Relaxed structures from a DFT study of these cases:
- N on O's site near the interface of amorphous SiO2 on amorphous InGaZnO4 (model 2)
- N on O's site with added H near the interface of amorphous SiO2 on amorphous InGaZnO4 (model 2)

They can include metastable forms and reference structures, such as a clean host or a free molecule. Learned potentials proposed many of the starting structures, and made any amorphous part.

A periodic cell (Ga20HIn20NO149Si35Zn20, charge +3, net moment 1 μB), relaxed in HSE06:
246
Lattice="11 0 0 0 11 0 0 0 26.7144" pbc="T T T"
Zn 8.766 1.326 0.077
O 4.565 3.188 0.05
O 1.22 6.978 0.144
O 3.593 9.004 0.098
O 6.758 1.451 0.299
In 10.688 9.154 0.317
Zn 10.772 3.418 0.514
O 7.064 3.958 0.609
O 6.551 9.516 0.727
O 6.617 6.897 0.755
Ga 2.562 10.356 0.831
O 9.376 10.684 0.916
Zn 5.649 0.18 1.203
Zn 2.77 7.654 1.257
O 3.789 0.473 1.501
Zn 2.78 2.143 1.621
O 9.41 2.505 1.619
Zn 0.088 6.067 1.557
O 3.876 6.195 1.676
O 1.32 9.272 1.718
O 9.117 5.607 1.833
O 1.003 4.312 1.86
O 9.627 8.219 2.013
Zn 10.232 0.804 2.303
In 8.051 9.662 2.272
O 1.093 1.374 2.517
In 5.635 6.684 2.591
In 8.062 3.728 2.668
O 3.4 3.206 3.065
In 2.827 5.188 3.086
Ga 8.768 6.94 3.102
O 1.119 6.811 3.195
O 3.435 8.755 3.163
O 6.236 10.674 3.21
O 7.188 7.979 3.37
In 0.488 3.188 3.544
O 6.816 5.233 3.524
Ga 1.574 8.646 3.535
O 8.909 0.044 3.629
O 6.739 2.362 3.561
Ga 4.597 10.036 3.784
Zn 4.875 2.412 3.953
O 9.656 3.92 4.082
Zn 1.812 0.726 4.283
O 3.765 0.579 4.41
O 4.436 6.234 4.426
Ga 7.348 0.899 4.469
O 0.891 9.964 4.643
O 9.391 6.867 4.838
O 1.808 4.566 4.906
O 0.382 1.856 5.16
Ga 6.001 5.171 5.203
In 0.417 6.249 5.185
Zn 10.111 0.099 5.27
Zn 6.923 8.498 5.314
O 4.985 9.07 5.376
O 1.885 7.788 5.536
Ga 3.79 7.617 5.552
O 4.869 3.706 5.654
O 8.634 1.319 5.843
In 9.522 3.165 6.01
O 6.165 0.929 6.073
Ga 3.04 3.7 6.078
O 6.728 6.686 6.127
O 8.327 9.481 6.219
O 7.606 4.266 6.25
Ga 8.528 5.974 6.355
In 4.206 0.339 6.494
O 2.696 1.926 6.55
O 10.284 5.189 6.559
Ga 1.198 9.432 6.559
O 0.136 10.93 6.988
Zn 6.393 2.876 7.09
O 4.034 6.795 7.164
O 2.876 9.849 7.191
Zn 7.775 0.185 7.271
Ga 0.947 1.538 7.315
Ga 9.196 8.725 7.649
O 10.692 2.854 7.743
O 2.645 4.268 7.782
O 0.031 8.477 7.759
Zn 5.801 7.04 7.947
Zn 0.518 4.546 8
O 8.707 6.946 8.021
Ga 2.96 6.029 8.399
O 4.514 0.624 8.548
O 7.556 1.774 8.474
O 1.17 6.226 8.55
O 5.333 3.204 8.738
O 5.584 8.744 8.838
Zn 3.354 2.552 8.852
O 8.397 9.86 8.878
O 6.51 5.587 9.04
O 1.704 1.537 9.072
In 3.749 9.745 9.127
Ga 0.713 7.804 9.426
Ga 8.155 6.045 9.558
Ga 8.637 2.514 9.744
O 2.533 8.132 9.809
In 5.863 1.468 9.857
O 9.099 4.391 9.858
O 3.995 5.974 9.915
O 9.979 1.398 10.126
H 10.035 4.535 10.088
Ga 5.243 4.581 10.074
Zn 9.674 10.527 10.185
In 6.931 9.054 10.342
Ga 0.678 1.966 10.503
O 0.005 9.135 10.639
O 3.805 3.345 10.654
O 10.97 6.37 10.727
O 8.042 7.224 10.968
O 3.353 10.617 10.995
O 0.752 3.737 11.075
O 7.453 2.241 11.181
Ga 3.578 7.261 11.225
O 6.017 10.828 11.156
Ga 2.512 4.099 11.645
O 5.335 8.044 11.743
O 8.472 9.855 11.687
O 6.074 4.844 11.756
In 1.55 10.048 11.783
O 0.866 1.003 12.038
N 10.759 6.415 12.031
O 2.768 5.854 12.32
In 9.61 8.254 12.327
O 2.837 8.434 12.532
In 7.402 0.496 12.597
Zn 10.527 4.51 12.552
In 6.631 6.602 12.617
In 4.434 9.891 12.611
Zn 7.074 3.519 12.735
Zn 1.506 7.186 13.312
O 2.65 3.43 13.353
O 0.363 8.902 13.505
O 6.229 2.067 13.644
O 8.543 4.493 13.583
O 8.21 7.426 13.751
In 1.278 1.836 13.896
O 10.608 3.18 13.948
O 2.241 10.723 13.885
O 8.792 0.524 14.016
O 5.666 10.663 14.027
In 3.445 5.054 14.3
O 5.245 6.244 14.291
Si 1.09 9.879 14.638
Si 5.614 1.115 14.802
Si 9.379 3.804 14.832
O 2.146 6.524 15.113
O 0.034 10.996 15.129
O 4.123 1.533 15.236
Si 8.168 7.918 15.323
O 9.091 9.221 15.342
Si 9.413 10.802 15.271
Si 5.312 7.213 15.63
O 4.048 8.212 15.629
O 6.598 8.155 15.617
O 1.711 2.503 15.735
O 8.409 2.831 15.651
O 10.014 4.83 15.93
O 1.539 8.972 15.871
O 6.503 1.12 16.148
Si 2.564 7.764 16.12
Si 3.204 2.431 16.209
O 3.945 3.981 16.168
O 8.66 6.901 16.436
O 8.992 0.458 16.672
Si 7.932 1.666 16.668
O 5.207 6.183 16.864
Si 9.422 5.688 17.179
Si 4.739 4.748 17.433
O 3.206 1.949 17.725
O 2.613 7.465 17.677
O 5.991 3.885 17.871
O 8.395 4.839 18.073
O 7.896 2.226 18.167
O 10.519 6.296 18.186
O 0.76 0.784 18.447
Si 7.417 3.689 18.624
O 3.699 4.887 18.625
Si 2.031 1.771 18.821
O 1.411 3.198 19.247
Si 2.61 7.923 19.235
O 9.88 9.776 19.32
O 3.005 9.468 19.45
Si 10.87 0.052 19.607
Si 10.867 6.591 19.75
O 1.161 7.542 19.8
O 2.896 1.092 20.009
Si 3.81 5.466 20.144
O 3.683 7.061 20.057
O 7.312 3.717 20.219
O 9.931 1.137 20.384
O 0.122 5.16 20.483
O 9.736 7.451 20.534
Si 2.578 10.603 20.534
Si 1.259 4.015 20.633
O 5.248 5.194 20.732
Si 9.323 9.008 20.677
O 0.983 10.509 20.664
O 2.65 4.76 20.999
O 7.737 9.042 21.06
Si 6.469 4.422 21.399
Si 9.397 0.615 21.828
O 0.986 2.905 21.776
O 9.847 10.013 21.902
O 7.785 0.532 21.992
O 3.249 10.449 21.965
O 7.365 5.532 22.121
Si 7.292 9.999 22.316
O 5.864 3.306 22.389
O 5.705 9.856 22.431
O 10.019 1.586 22.954
Si 4.421 10.6 23.029
Si 0.449 2.313 23.157
O 4.846 1.1 23.423
O 9.53 4.918 23.405
Si 8.208 5.869 23.437
O 8.852 7.362 23.442
Si 5.246 2.629 23.687
O 7.898 9.698 23.813
O 1.346 1.236 24.003
O 3.861 3.331 24.224
O 0.487 3.53 24.222
O 0.76 6.086 24.404
O 3.864 9.872 24.364
Si 10.681 4.883 24.5
Si 8.872 8.593 24.481
O 7.359 5.603 24.757
O 6.327 2.809 24.891
O 3.014 7.351 24.899
O 10.297 9.033 25.055
O 5.527 8.122 25.349
Si 3.984 8.581 25.287
Si 1.907 6.34 25.498
Si 1.081 1.275 25.603
Si 3.324 3.502 25.722
O 2.624 4.932 25.921
O 8.129 8.072 25.882
O 10.101 4.87 26.042
O 10.637 1.813 26.078
O 2.239 2.344 26.265
O 1.342 10.843 26.296
Si 6.176 2.888 26.5
Si 6.633 8.205 26.506
In 8.125 5.61 26.608

A periodic cell (Ga20HIn20NO149Si35Zn20, charge +2), relaxed in HSE06:
246
Lattice="11 0 0 0 11 0 0 0 26.7144" pbc="T T T"
O 4.57 3.187 0.039
Zn 8.764 1.314 0.086
O 3.581 9.02 0.094
O 1.227 6.975 0.162
O 6.752 1.437 0.283
In 10.694 9.15 0.337
Zn 10.762 3.416 0.534
O 7.069 3.944 0.593
O 6.553 9.515 0.738
O 6.602 6.892 0.751
Ga 2.556 10.365 0.859
O 9.381 10.68 0.931
Zn 5.654 0.184 1.233
Zn 2.786 7.664 1.273
O 3.789 0.494 1.492
Zn 2.769 2.155 1.633
O 9.391 2.493 1.612
Zn 0.104 6.066 1.596
O 3.879 6.195 1.688
O 1.321 9.268 1.735
O 9.119 5.604 1.842
O 0.998 4.303 1.865
O 9.634 8.21 2.018
Zn 10.229 0.813 2.329
In 8.056 9.655 2.289
O 1.095 1.37 2.522
In 5.644 6.681 2.604
In 8.06 3.714 2.68
O 3.392 3.22 3.07
In 2.842 5.21 3.132
Ga 8.795 6.932 3.125
O 3.445 8.772 3.14
O 1.13 6.799 3.229
O 6.239 10.664 3.213
O 7.209 7.966 3.378
O 6.813 5.216 3.521
O 8.907 0.044 3.644
O 6.729 2.343 3.558
In 0.513 3.197 3.569
Ga 1.594 8.633 3.564
Ga 4.605 10.03 3.805
Zn 4.862 2.413 3.971
O 9.653 3.885 4.077
Zn 1.809 0.716 4.303
O 3.768 0.57 4.424
O 4.449 6.238 4.426
Ga 7.348 0.897 4.493
O 0.893 9.953 4.659
O 1.818 4.573 4.947
O 9.423 6.86 4.855
O 0.377 1.848 5.154
Ga 6.019 5.151 5.216
Zn 10.098 0.077 5.3
In 0.451 6.266 5.285
Zn 6.948 8.494 5.332
O 5.007 9.057 5.378
O 1.931 7.796 5.533
O 4.862 3.701 5.638
Ga 3.827 7.605 5.588
O 8.633 1.316 5.869
In 9.542 3.151 6.018
O 6.171 0.916 6.082
Ga 3.054 3.703 6.122
O 6.747 6.678 6.119
O 7.602 4.252 6.232
O 8.35 9.492 6.214
Ga 8.534 5.965 6.373
In 4.212 0.343 6.522
O 2.698 1.916 6.546
O 10.262 5.155 6.569
Ga 1.205 9.429 6.587
O 0.15 10.935 6.997
Zn 6.439 2.855 7.108
O 4.097 6.737 7.159
O 2.895 9.834 7.195
Zn 7.776 0.184 7.32
Ga 0.97 1.528 7.343
O 10.724 2.846 7.746
O 0.034 8.473 7.743
Ga 9.209 8.733 7.658
O 2.679 4.24 7.834
Zn 0.533 4.53 8.035
Zn 5.85 7.001 7.98
O 8.713 6.958 8.018
O 1.186 6.263 8.317
Ga 2.976 6.053 8.41
O 7.549 1.77 8.515
O 4.527 0.596 8.572
O 5.341 3.206 8.688
Zn 3.374 2.547 8.858
O 5.591 8.707 8.855
O 8.389 9.863 8.878
O 6.609 5.559 9.04
O 1.733 1.514 9.087
In 3.751 9.703 9.142
Ga 0.707 7.715 9.438
Ga 8.252 6.057 9.594
O 2.586 7.998 9.735
Ga 8.633 2.507 9.787
In 5.805 1.496 9.927
O 9.13 4.373 9.871
O 4.03 5.884 9.897
Ga 5.329 4.559 10.039
O 9.996 1.403 10.128
H 10.051 4.586 10.115
Zn 9.684 10.521 10.188
In 6.917 9.041 10.377
Ga 0.699 1.965 10.507
O 10.895 6.394 10.565
O 0.043 9.162 10.575
O 3.977 3.176 10.7
O 0.916 3.732 11.037
O 8.009 7.221 10.989
O 3.332 10.562 10.996
O 7.442 2.229 11.208
Ga 3.644 7.203 11.217
O 5.992 10.814 11.182
Ga 2.682 4 11.649
O 6.062 4.833 11.749
O 8.485 9.84 11.684
O 5.352 8.01 11.777
In 1.516 10.035 11.79
N 10.836 6.487 12.033
O 0.854 1.017 12.057
O 2.946 5.758 12.287
In 9.605 8.183 12.289
Zn 10.768 4.635 12.491
O 2.808 8.367 12.483
In 7.392 0.457 12.607
In 6.683 6.538 12.673
In 4.382 9.841 12.65
Zn 7.011 3.494 12.753
Zn 1.425 7.109 13.117
O 2.632 3.415 13.391
O 0.327 8.991 13.457
O 6.19 2.018 13.631
O 8.279 4.627 13.681
O 10.488 3.319 13.835
O 8.176 7.515 13.787
In 1.169 1.891 13.89
O 2.284 10.699 13.864
O 8.796 0.556 14.012
O 5.63 10.625 14.058
In 3.44 5.094 14.28
O 5.263 6.252 14.328
Si 1.092 9.897 14.596
Si 5.591 1.086 14.809
Si 9.265 3.924 14.769
O 2.102 6.545 15.03
O 0.059 0.049 15.098
O 4.113 1.534 15.262
Si 9.436 10.845 15.264
Si 8.143 7.987 15.353
O 9.081 9.279 15.398
O 8.407 2.867 15.624
Si 5.293 7.24 15.647
O 4.012 8.218 15.607
O 1.661 2.505 15.728
O 6.57 8.196 15.679
O 1.496 8.986 15.846
O 9.956 4.899 15.888
O 6.519 1.116 16.133
Si 2.512 7.764 16.052
Si 3.164 2.447 16.182
O 3.896 4.005 16.156
O 8.639 6.977 16.477
Si 7.94 1.703 16.636
O 9.036 0.528 16.662
O 5.153 6.215 16.89
Si 9.389 5.731 17.162
Si 4.706 4.76 17.414
O 2.551 7.447 17.618
O 3.17 1.981 17.706
O 5.972 3.897 17.817
O 7.887 2.259 18.142
O 8.363 4.877 18.06
O 10.506 6.288 18.181
O 0.74 0.801 18.442
Si 7.389 3.716 18.588
O 3.698 4.856 18.641
Si 2.014 1.785 18.81
Si 2.581 7.919 19.167
O 1.395 3.205 19.26
O 9.866 9.787 19.318
O 2.969 9.469 19.385
Si 10.858 0.063 19.6
Si 10.853 6.59 19.739
O 1.15 7.538 19.782
O 2.889 1.088 19.983
O 3.671 7.075 19.99
Si 3.796 5.484 20.136
O 7.254 3.744 20.184
O 9.925 1.144 20.389
O 0.101 5.166 20.488
O 9.729 7.459 20.529
Si 2.571 10.593 20.491
Si 1.246 4.029 20.64
O 0.977 10.512 20.648
Si 9.32 9.015 20.675
O 5.219 5.244 20.778
O 2.628 4.794 20.999
O 7.737 9.048 21.068
Si 6.445 4.436 21.393
Si 9.399 0.619 21.833
O 0.989 2.917 21.786
O 9.848 10.017 21.901
O 3.267 10.415 21.91
O 7.787 0.535 22.004
O 7.372 5.515 22.124
Si 7.297 10.001 22.328
O 5.846 3.306 22.374
O 5.713 9.853 22.445
O 10.023 1.591 22.957
Si 4.408 10.591 23.005
Si 0.453 2.318 23.166
O 4.814 1.1 23.387
O 9.537 4.919 23.409
Si 8.209 5.86 23.442
O 8.844 7.359 23.447
Si 5.23 2.623 23.671
O 7.91 9.7 23.821
O 1.345 1.235 24.01
O 3.851 3.328 24.219
O 0.492 3.534 24.231
O 3.839 9.865 24.337
O 0.759 6.089 24.422
Si 10.681 4.884 24.513
Si 8.872 8.585 24.493
O 7.363 5.593 24.763
O 6.316 2.788 24.872
O 3.012 7.352 24.907
O 10.296 9.018 25.071
Si 3.972 8.593 25.287
O 5.519 8.145 25.351
Si 1.908 6.342 25.515
Si 1.08 1.275 25.613
Si 3.323 3.501 25.722
O 2.63 4.933 25.922
O 8.118 8.067 25.885
O 10.094 4.864 26.048
O 10.635 1.815 26.079
O 2.237 2.347 26.265
O 1.342 10.845 26.308
Si 6.177 2.877 26.485
Si 6.625 8.207 26.513
In 8.123 5.609 26.622

A periodic cell (Ga20HIn20NO149Si35Zn20, charge +2), relaxed in HSE06:
246
Lattice="11 0 0 0 11 0 0 0 26.7144" pbc="T T T"
O 6.968 1.422 0.131
In 8.338 5.722 0.056
In 0.001 9.025 0.051
O 3.51 9.06 0.071
Zn 9.02 1.144 0.203
O 7.221 3.907 0.537
Zn 10.722 3.515 0.595
O 6.668 6.867 0.727
Zn 5.875 0.097 0.861
O 6.796 9.428 0.911
O 9.747 10.54 0.981
Ga 2.557 10.505 1.075
Zn 2.708 7.558 1.188
O 9.783 7.837 1.324
Zn 2.364 2.55 1.712
O 3.977 6.253 1.75
O 9.546 2.395 1.784
O 1.505 9.146 1.811
O 4.253 10.987 1.77
O 1.019 4.063 2.011
O 1.658 0.831 2.146
O 9.06 5.327 2.066
In 8.508 9.21 2.233
Zn 10.736 6.541 2.32
Zn 10.586 0.712 2.401
In 7.914 3.425 2.567
In 5.754 6.635 2.61
O 1.5 6.808 2.983
O 3.469 3.294 3.062
In 2.852 5.238 3.188
O 6.644 2.005 3.384
Ga 4.597 10.229 3.433
O 7.482 7.621 3.455
O 8.954 10.758 3.542
Ga 1.698 8.565 3.617
O 6.786 5.056 3.672
In 0.075 3.553 3.764
Ga 8.521 5.974 3.805
O 3.59 8.719 3.752
O 6.378 10.159 3.812
Zn 4.848 2.369 4.001
Zn 1.95 0.783 4.217
O 0.184 1.595 4.231
Ga 7.405 0.64 4.385
O 9.181 4.036 4.38
O 10.08 6.713 4.428
O 3.899 0.586 4.476
O 4.478 6.209 4.478
O 0.987 9.956 4.629
Zn 10.13 0.054 5.114
O 1.548 4.601 5.081
Zn 6.937 8.655 5.126
Ga 5.799 5.117 5.357
Ga 3.763 7.659 5.488
O 8.651 1.292 5.636
O 4.64 3.601 5.626
O 1.852 7.729 5.596
Ga 2.808 3.544 6.045
In 0.314 6.289 6.043
O 5.061 8.947 6.018
O 2.364 1.751 6.241
O 6.728 6.727 6.199
O 8.332 9.51 6.19
O 6.196 0.931 6.252
In 9.031 3.196 6.358
In 4.358 0.001 6.46
O 7.105 4.229 6.466
Ga 1.166 9.442 6.464
O 0.002 10.9 6.906
O 9.636 5.267 7.073
O 4.02 6.622 7.129
Zn 6.162 2.662 7.231
Zn 7.877 0.334 7.253
Ga 0.877 1.443 7.342
Ga 7.849 5.803 7.349
O 2.746 9.876 7.293
O 10.845 2.947 7.405
Zn 5.607 7.712 7.52
O 10.988 8.301 7.525
Ga 9.183 8.835 7.619
O 2.8 3.986 7.829
O 8.066 2.221 8.138
O 1.123 6.07 8.229
Ga 2.979 5.763 8.32
Zn 10.932 4.51 8.535
O 8.52 7.328 8.453
O 4.493 0.596 8.559
Zn 3.33 2.346 8.753
O 8.44 10.096 8.831
O 1.625 1.35 9.022
O 5.441 3.074 8.991
O 7.142 5.407 9.09
O 5.498 8.704 9.096
Ga 0.778 7.768 9.248
In 3.647 9.72 9.163
O 2.657 7.813 9.649
Ga 8.634 2.664 9.795
Ga 5.675 4.654 9.864
Ga 8.72 6.157 9.94
O 3.935 5.468 9.96
Zn 9.881 10.631 10.043
O 9.473 4.375 10.121
O 0.393 9.419 10.145
O 10.011 1.546 10.278
In 7.128 9.032 10.268
In 5.325 1.368 10.364
O 10.619 6.762 10.431
Ga 0.793 2.016 10.484
O 3.6 2.485 10.747
O 1.165 3.79 10.93
O 7.345 2.199 11.093
O 3.518 10.588 11.062
Ga 3.647 7.143 11.162
O 7.956 7.242 11.233
O 6.134 10.657 11.331
Ga 3.015 4.127 11.352
O 8.723 9.866 11.588
O 5.908 4.811 11.689
In 1.588 10.044 11.7
O 5.295 7.818 11.842
Zn 10.671 4.648 11.862
N 10.75 6.613 11.923
O 1.078 1.057 12.006
O 2.821 5.82 12.238
In 7.669 0.532 12.436
O 2.776 8.396 12.381
In 9.511 8.22 12.547
Zn 6.771 3.418 12.668
In 4.534 9.648 12.668
In 6.685 6.439 12.766
Zn 1.391 7.14 12.994
O 3.482 3.497 13.086
In 2.405 1.755 13.372
O 0.327 9.131 13.361
O 6.141 1.828 13.479
O 7.985 4.737 13.532
O 10.355 3.801 13.767
O 8.968 0.846 13.884
O 2.367 10.688 13.874
O 8.147 7.497 13.984
In 3.465 5.2 14.193
H 0.133 3.505 14.29
O 5.425 10.531 14.263
O 5.293 6.275 14.42
Si 1.075 9.983 14.57
Si 9.012 4.235 14.68
Si 5.527 1.052 14.772
O 2.046 6.555 14.946
O 1.734 2.872 15.019
O 4.031 1.67 15.142
O 0.079 0.068 15.182
Si 9.465 0.071 15.176
O 8.856 9.567 15.188
O 8.266 3.067 15.475
Si 8.086 8.194 15.463
O 3.953 8.197 15.606
Si 5.26 7.269 15.736
O 9.627 5.229 15.798
O 6.515 8.246 15.827
O 1.447 8.978 15.758
Si 3.001 2.655 15.972
Si 2.44 7.754 16.011
O 6.443 1.291 16.084
O 3.797 4.127 16.146
O 8.992 0.766 16.541
Si 7.874 1.911 16.542
O 8.783 7.436 16.686
O 5.096 6.262 16.987
Si 9.235 5.976 17.198
O 2.665 2.064 17.383
Si 4.599 4.803 17.452
O 2.44 7.429 17.579
O 5.83 3.879 17.831
O 8.051 5.18 17.939
O 7.923 2.508 18.029
O 10.435 6.161 18.24
O 0.502 0.845 18.378
Si 7.29 3.891 18.544
Si 1.782 1.812 18.699
O 3.59 4.839 18.673
Si 2.49 7.899 19.142
O 1.264 3.221 19.275
O 2.897 9.444 19.344
O 9.773 9.779 19.292
Si 10.728 0.074 19.586
O 2.825 1.073 19.688
Si 10.784 6.556 19.785
O 1.059 7.531 19.759
O 3.571 7.054 19.974
O 7.252 3.902 20.138
Si 3.724 5.472 20.175
O 9.82 1.146 20.403
Si 2.517 10.641 20.381
O 9.639 7.443 20.505
O 0.055 5.164 20.574
O 0.924 10.572 20.567
Si 1.18 4 20.693
Si 9.236 9.002 20.654
O 5.17 5.277 20.789
O 2.579 4.748 21.034
O 7.654 9.057 21.01
Si 6.406 4.465 21.403
O 0.944 2.853 21.801
O 3.218 10.601 21.807
Si 9.337 0.594 21.855
O 9.796 9.992 21.864
O 7.722 0.533 21.977
O 5.804 3.237 22.251
O 7.298 5.466 22.259
O 5.61 9.861 22.32
Si 7.196 10.004 22.272
Si 4.341 10.613 22.948
O 10.005 1.516 22.989
Si 0.429 2.261 23.205
O 4.825 1.082 23.403
O 9.584 4.978 23.413
O 8.779 7.382 23.38
Si 8.221 5.862 23.52
Si 5.264 2.609 23.616
O 7.803 9.701 23.751
O 1.366 1.219 24.037
O 3.92 3.352 24.188
O 0.445 3.481 24.245
O 3.782 9.844 24.245
O 0.917 5.997 24.289
Si 8.842 8.634 24.4
Si 10.746 4.895 24.503
O 6.421 2.799 24.746
O 3.226 7.299 24.79
O 7.499 5.603 24.91
O 10.276 9.142 24.855
Si 3.978 8.647 25.301
Si 2.048 6.356 25.385
O 5.572 8.363 25.43
Si 1.196 1.264 25.659
Si 3.447 3.514 25.716
O 8.146 8.123 25.808
O 2.739 4.946 25.928
O 10.198 4.916 26.05
O 10.783 1.831 26.201
O 2.371 2.353 26.265
O 1.514 10.806 26.267
Si 6.344 2.879 26.363
Si 6.712 8.213 26.535
O 1.318 7.142 26.594
O 4.742 3.162 26.673

A periodic cell (Ga20HIn20NO149Si35Zn20, charge +1, net moment 1 μB), relaxed in HSE06:
246
Lattice="11 0 0 0 11 0 0 0 26.7144" pbc="T T T"
In 8.347 5.673 0.048
O 6.951 1.394 0.136
In 10.999 9.029 0.071
O 3.537 9.054 0.126
Zn 9.01 1.135 0.203
O 7.226 3.885 0.538
Zn 10.714 3.494 0.614
O 6.735 6.856 0.743
Zn 5.867 0.076 0.909
O 6.815 9.42 0.914
O 9.747 10.542 0.984
Ga 2.548 10.521 1.095
Zn 2.69 7.569 1.223
O 9.793 7.849 1.355
Zn 2.342 2.577 1.724
O 3.987 6.268 1.731
O 4.232 0.015 1.795
O 9.507 2.384 1.759
O 1.473 9.171 1.811
O 0.984 4.076 2.03
O 1.632 0.857 2.145
O 9.057 5.324 2.067
Zn 10.736 6.514 2.316
In 8.517 9.224 2.26
Zn 10.557 0.742 2.421
In 7.91 3.427 2.592
In 5.758 6.655 2.598
O 3.484 3.341 3.017
O 1.503 6.827 2.959
In 2.87 5.274 3.21
O 6.607 2.035 3.398
O 7.476 7.644 3.465
Ga 4.555 10.268 3.475
O 8.928 10.809 3.535
Ga 1.625 8.586 3.63
O 6.773 5.079 3.663
In 0.093 3.61 3.828
Ga 8.51 5.988 3.806
O 3.519 8.77 3.751
O 6.347 10.195 3.789
Zn 4.81 2.412 4.027
Zn 1.91 0.799 4.215
O 0.171 1.638 4.248
Ga 7.367 0.667 4.397
O 9.167 4.042 4.384
O 4.459 6.272 4.444
O 10.079 6.699 4.43
O 3.844 0.635 4.492
O 0.912 9.996 4.622
Zn 10.09 0.1 5.139
O 1.541 4.648 5.112
Zn 6.88 8.689 5.123
Ga 5.759 5.16 5.342
Ga 3.708 7.729 5.461
O 8.61 1.324 5.648
O 4.585 3.67 5.622
O 1.771 7.778 5.572
O 5.019 9.019 5.99
Ga 2.783 3.631 6.143
In 0.256 6.328 6.111
O 8.306 9.553 6.13
O 6.654 6.737 6.188
O 6.144 0.976 6.252
O 2.389 1.821 6.329
In 9.015 3.223 6.383
O 7.07 4.24 6.419
In 4.283 0.094 6.504
Ga 1.095 9.471 6.47
O 10.989 10.961 6.925
O 9.58 5.277 7.103
O 3.921 6.703 7.052
Zn 6.133 2.709 7.242
Zn 7.814 0.372 7.264
Ga 7.776 5.797 7.339
O 2.686 9.911 7.273
Ga 0.891 1.473 7.401
O 10.849 2.976 7.409
Zn 5.529 7.741 7.493
O 10.893 8.345 7.525
Ga 9.074 8.85 7.595
O 2.773 4.132 7.906
O 8.02 2.266 8.132
O 1.025 6.105 8.245
Ga 2.931 5.959 8.371
O 8.354 7.359 8.387
O 4.411 0.635 8.591
Zn 10.95 4.493 8.593
O 8.329 10.113 8.792
Zn 3.297 2.505 8.855
O 5.393 3.106 8.987
O 1.631 1.416 9.096
O 7.179 5.301 9.083
O 5.398 8.719 9.071
In 3.551 9.724 9.154
Ga 0.629 7.797 9.293
O 2.535 7.791 9.585
Ga 8.556 2.702 9.803
O 4.143 5.782 9.81
Ga 5.637 4.685 9.895
Ga 8.705 6.188 9.869
Zn 9.756 10.649 10.014
O 9.933 1.551 10.197
O 9.447 4.388 10.163
O 0.318 9.498 10.197
In 6.986 9.024 10.293
In 5.284 1.403 10.37
Ga 0.679 1.985 10.525
O 10.388 6.989 10.465
O 3.687 2.667 10.834
O 1.02 3.787 10.878
O 3.439 10.569 11.036
O 7.316 2.169 11.11
Ga 3.702 7.097 11.125
O 7.884 7.217 11.18
O 6.028 10.682 11.296
O 8.624 9.846 11.528
Ga 2.722 3.917 11.664
O 5.948 4.796 11.721
In 1.553 10.122 11.731
Zn 10.491 4.537 11.899
O 5.303 7.887 11.876
O 0.888 1.09 12.104
In 9.648 8.15 12.149
O 3.001 5.686 12.246
O 2.719 8.28 12.283
In 7.526 0.441 12.493
Zn 6.877 3.414 12.668
In 6.708 6.449 12.75
In 4.388 9.674 12.712
N 10.916 6.052 13.071
Zn 1.573 7.049 13.184
O 0.279 8.994 13.296
O 2.597 3.413 13.431
O 6.169 1.88 13.547
O 10.303 3.335 13.644
O 8.087 4.664 13.583
O 8.354 7.486 13.79
O 2.382 10.485 13.774
O 8.896 0.617 13.91
In 0.992 2.06 13.899
H 10.453 6.039 13.982
O 5.596 10.498 14.135
In 3.503 5.035 14.271
O 5.306 6.176 14.367
Si 1.108 9.821 14.478
Si 9.142 3.962 14.62
Si 5.591 0.984 14.778
O 0.137 0.023 14.997
O 2.234 6.478 15.087
O 4.132 1.506 15.244
Si 9.501 10.911 15.185
Si 8.243 8.014 15.33
O 9.054 9.385 15.372
O 8.286 2.937 15.515
O 6.655 8.094 15.647
O 4.081 8.213 15.586
O 1.651 2.465 15.736
O 9.869 4.934 15.735
Si 5.339 7.196 15.659
O 1.468 8.871 15.72
Si 2.58 7.754 16.047
O 6.56 1.074 16.081
Si 3.168 2.402 16.162
O 3.905 3.963 16.159
O 9.147 0.679 16.548
O 8.835 7.104 16.497
Si 7.948 1.753 16.558
O 5.156 6.191 16.91
Si 9.42 5.732 17.094
Si 4.688 4.732 17.425
O 2.617 7.521 17.62
O 3.183 1.944 17.689
O 5.942 3.869 17.86
O 8.303 4.928 17.922
O 7.919 2.307 18.066
O 10.577 6.124 18.145
O 0.775 0.77 18.416
Si 7.404 3.749 18.55
O 3.667 4.856 18.636
Si 2.038 1.756 18.809
Si 2.608 7.913 19.192
O 9.894 9.763 19.247
O 1.423 3.172 19.271
O 3.019 9.448 19.446
Si 10.883 0.032 19.567
Si 10.88 6.53 19.698
O 1.149 7.517 19.726
O 2.915 1.064 19.981
O 3.664 7.04 20.023
O 7.365 3.817 20.149
Si 3.821 5.45 20.148
O 9.957 1.118 20.35
O 9.716 7.415 20.409
O 0.159 5.143 20.499
Si 2.586 10.583 20.528
Si 9.317 8.977 20.59
O 0.99 10.482 20.623
Si 1.286 3.984 20.665
O 5.283 5.232 20.712
O 2.684 4.727 21.021
O 7.729 9.035 20.953
Si 6.498 4.43 21.376
Si 9.423 0.573 21.789
O 1.008 2.872 21.799
O 9.849 9.962 21.821
O 7.805 0.519 21.891
O 3.224 10.441 21.972
O 7.365 5.459 22.227
Si 7.278 9.994 22.215
O 5.859 3.249 22.26
O 5.688 9.868 22.301
O 10.064 1.503 22.934
Si 4.435 10.587 23.005
Si 0.476 2.261 23.187
O 4.88 1.09 23.365
O 9.623 4.97 23.407
O 8.825 7.38 23.367
Si 8.264 5.86 23.504
Si 5.3 2.615 23.613
O 7.872 9.707 23.704
O 1.396 1.218 24.034
O 3.946 3.342 24.183
O 0.471 3.472 24.238
O 0.938 5.995 24.297
Si 8.886 8.636 24.386
O 3.943 9.891 24.363
Si 10.776 4.885 24.505
O 6.446 2.793 24.755
O 3.217 7.343 24.796
O 7.531 5.605 24.888
O 10.318 9.137 24.854
Si 2.063 6.37 25.394
Si 4.019 8.639 25.364
O 5.593 8.275 25.471
Si 1.209 1.27 25.657
Si 3.461 3.517 25.71
O 8.178 8.142 25.79
O 2.776 4.962 25.912
O 10.217 4.896 26.048
O 10.788 1.822 26.192
O 2.37 2.376 26.26
O 1.544 10.815 26.264
Si 6.347 2.855 26.372
Si 6.761 8.198 26.548
O 1.322 7.138 26.604
O 4.749 3.154 26.669
